Relaxed structures: CaMn2I6

In CaMn2I6, one I atom in 18 was replaced by S, Se or Te. All runs used one cell of 27 atoms, in which the atoms and the lattice relaxed.

CaMn2I6 (P-31m), spin-polarized, relaxed in r2SCAN+rVV10:
{"group": "P-31m", "cell": {"a": 7.334, "c": 6.928}, "sites": [["Ca", "1a", 0, 0, 0], ["I", "6k", 0, 0.3528, 0.2449], ["Mn", "2c", "1/3", "2/3", 0]]}

CaMn2I6 (P-31m), spin-polarized, relaxed in rVV10:
{"group": "P-31m", "cell": {"a": 7.375, "c": 6.856}, "sites": [["Ca", "1a", 0, 0, 0], ["I", "6k", 0, 0.3524, 0.2501], ["Mn", "2c", "1/3", "2/3", 0]]}

S substituting for I in CaMn2I6 (P-31m), 1 in 18, spin-polarized, relaxed in r2SCAN+rVV10:
27
Lattice="-3.6883 -6.2543 6.9578 7.2381 0 6.8933 -3.6883 6.2543 6.9578" pbc="T T T"
I -2.423 -4.062 5.19
I -2.423 4.062 5.19
I 1.153 -2.264 5.348
I -2.596 0 5.287
I 4.641 0 5.276
I 1.153 2.264 5.348
Mn -3.684 -2.118 6.958
Mn 3.581 -2.082 6.966
Mn -3.684 2.118 6.958
Mn 3.581 2.082 6.966
Ca -0.096 0 7.081
I -1.344 -2.357 8.669
I 2.505 0 8.708
I -1.344 2.357 8.669
I -2.548 0 12.022
I 1.191 -2.232 12.162
I 1.191 2.232 12.162
Mn -3.784 -1.877 13.881
Ca -0.064 0 13.858
Mn -3.784 1.877 13.881
Ca -7.213 0 14.008
S -4.637 0 15.035
I 2.262 -4.063 15.589
I -1.407 -2.149 15.592
I 2.505 0 15.556
I -1.407 2.149 15.592
I 2.262 4.063 15.589

S substituting for I in CaMn2I6 (P-31m), 1 in 18, spin-polarized, relaxed in rVV10:
27
Lattice="-3.7073 -6.2917 6.8769 7.2811 0 6.8161 -3.7073 6.2917 6.8769" pbc="T T T"
I -2.437 -4.087 5.087
I -2.437 4.087 5.087
I -2.603 0 5.193
I 4.662 0 5.161
I 1.156 -2.279 5.258
I 1.156 2.279 5.258
Mn -3.699 -2.132 6.878
Mn 3.601 -2.091 6.876
Mn -3.699 2.132 6.878
Mn 3.601 2.091 6.876
Ca -0.095 0 7.008
I -1.35 -2.367 8.611
I 2.523 0 8.642
I -1.35 2.367 8.611
I -2.556 0 11.851
I 1.2 -2.241 11.988
I 1.2 2.241 11.988
Mn -3.804 -1.869 13.732
Ca -0.059 0 13.708
Mn -3.804 1.869 13.732
Ca -7.247 0 13.836
S -4.656 0 14.886
I 2.282 -4.098 15.438
I 2.519 0 15.413
I 2.282 4.098 15.438
I -1.41 -2.162 15.454
I -1.41 2.162 15.454

Se substituting for I in CaMn2I6 (P-31m), 1 in 18, spin-polarized, relaxed in r2SCAN+rVV10:
27
Lattice="-3.681 -6.2825 6.9226 7.2711 0 6.8811 -3.681 6.2825 6.9226" pbc="T T T"
I -2.406 -4.065 5.167
I -2.592 0 5.245
I 4.664 0 5.225
I -2.406 4.065 5.167
I 1.188 -2.263 5.293
I 1.188 2.263 5.293
Mn -3.677 -2.118 6.92
Mn 3.614 -2.091 6.925
Mn -3.677 2.118 6.92
Mn 3.614 2.091 6.925
Ca -0.063 0 7.007
I -1.327 -2.313 8.633
I -1.327 2.313 8.633
I 2.536 0 8.652
I -2.576 0 12.036
I 1.221 -2.226 12.113
I 1.221 2.226 12.113
Mn -3.752 -1.939 13.838
Ca -0.038 0 13.824
Mn -3.752 1.939 13.838
Ca -7.255 0 13.881
Se -4.647 0 15.155
I 2.307 -4.082 15.516
I -1.359 -2.188 15.53
I 2.539 0 15.508
I -1.359 2.188 15.53
I 2.307 4.082 15.516

Se substituting for I in CaMn2I6 (P-31m), 1 in 18, spin-polarized, relaxed in rVV10:
27
Lattice="-3.7037 -6.3146 6.8528 7.3093 0 6.8082 -3.7037 6.3146 6.8528" pbc="T T T"
I -2.421 -4.093 5.082
I 4.684 0 5.124
I -2.421 4.093 5.082
I 1.187 -2.279 5.21
I -2.603 0 5.159
I 1.187 2.279 5.21
Mn -3.696 -2.131 6.849
Mn 3.629 -2.099 6.844
Mn -3.696 2.131 6.849
Mn 3.629 2.099 6.844
Ca -0.067 0 6.94
I -1.336 -2.327 8.582
I 2.546 0 8.594
I -1.336 2.327 8.582
I -2.583 0 11.871
I 1.225 -2.238 11.951
I 1.225 2.238 11.951
Mn -3.779 -1.929 13.712
Ca -7.299 0 13.745
Ca -0.042 0 13.676
Mn -3.779 1.929 13.712
Se -4.672 0 15.047
I 2.313 -4.108 15.387
I -1.372 -2.194 15.406
I 2.543 0 15.377
I -1.372 2.194 15.406
I 2.313 4.108 15.387

Te substituting for I in CaMn2I6 (P-31m), 1 in 18, spin-polarized, relaxed in r2SCAN+rVV10:
27
Lattice="-3.6379 -6.3362 6.8765 7.3531 0 6.9162 -3.6379 6.3362 6.8765" pbc="T T T"
I -2.342 -4.076 5.161
I 1.287 -2.275 5.228
I -2.555 0 5.184
I 4.751 0 5.204
I 1.287 2.275 5.228
I -2.342 4.076 5.161
Mn 3.698 -2.108 6.902
Ca 0.021 0 6.896
Mn 3.698 2.108 6.902
I -1.273 -2.237 8.588
I 2.604 0 8.596
I -1.273 2.237 8.588
I 1.336 -2.224 12.085
I -2.556 0 12.102
I 1.336 2.224 12.085
Ca -7.24 0 13.722
Mn -3.644 -2.059 13.818
Mn 3.714 -2.118 13.783
Ca 0.059 0 13.804
Mn -3.644 2.059 13.818
Mn 3.714 2.118 13.783
Te -4.6 0 15.367
I 2.43 -4.112 15.465
I -1.229 -2.253 15.471
I 2.642 0 15.489
I -1.229 2.253 15.471
I 2.43 4.112 15.465

Te substituting for I in CaMn2I6 (P-31m), 1 in 18, spin-polarized, relaxed in rVV10:
27
Lattice="-3.6773 -6.3423 6.8338 7.3795 0 6.8451 -3.6773 6.3423 6.8338" pbc="T T T"
I -2.375 -4.101 5.091
I -2.578 0 5.123
I 4.751 0 5.139
I -2.375 4.101 5.091
I 1.263 -2.284 5.172
I 1.263 2.284 5.172
Mn 3.695 -2.113 6.85
Mn 3.695 2.113 6.85
Ca -0.002 0 6.865
I -1.296 -2.273 8.559
I 2.594 0 8.572
I -1.296 2.273 8.559
I 1.314 -2.238 11.95
I -2.558 0 11.925
I 1.314 2.238 11.95
Mn 3.705 -2.13 13.664
Mn -3.7 -2.018 13.716
Ca -7.324 0 13.656
Ca 0.031 0 13.671
Mn -3.7 2.018 13.716
Mn 3.705 2.13 13.664
Te -4.66 0 15.296
I 2.403 -4.113 15.383
I -1.274 -2.232 15.389
I 2.626 0 15.383
I -1.274 2.232 15.389
I 2.403 4.113 15.383
